Relaxed crystal structures

HfZr5C2N4 (C2/m), no spin, relaxed in r2SCAN:
{"group": "C2/m", "cell": {"a": 14.229, "b": 3.265, "c": 6.548, "beta": 103.31}, "sites": [["Hf", "2a", 0, 0, 0], ["Zr", "2c", 0, 0, 0.5], ["Zr", "4i", 0.3324, 0, 0.662], ["Zr", "4i", 0.3317, 0, 0.171], ["N", "4i", 0.1623, 0, 0.0792], ["N", "4i", 0.5015, 0, 0.7628], ["C", "4i", 0.1656, 0, 0.5854]]}

Zr2BN (R-3m), no spin, relaxed in r2SCAN:
{"group": "R-3m", "cell": {"a": 3.335, "c": 16.599}, "sites": [["B", "3a", 0, 0, 0], ["N", "3b", 0, 0, 0.5], ["Zr", "6c", 0, 0, 0.2475]]}
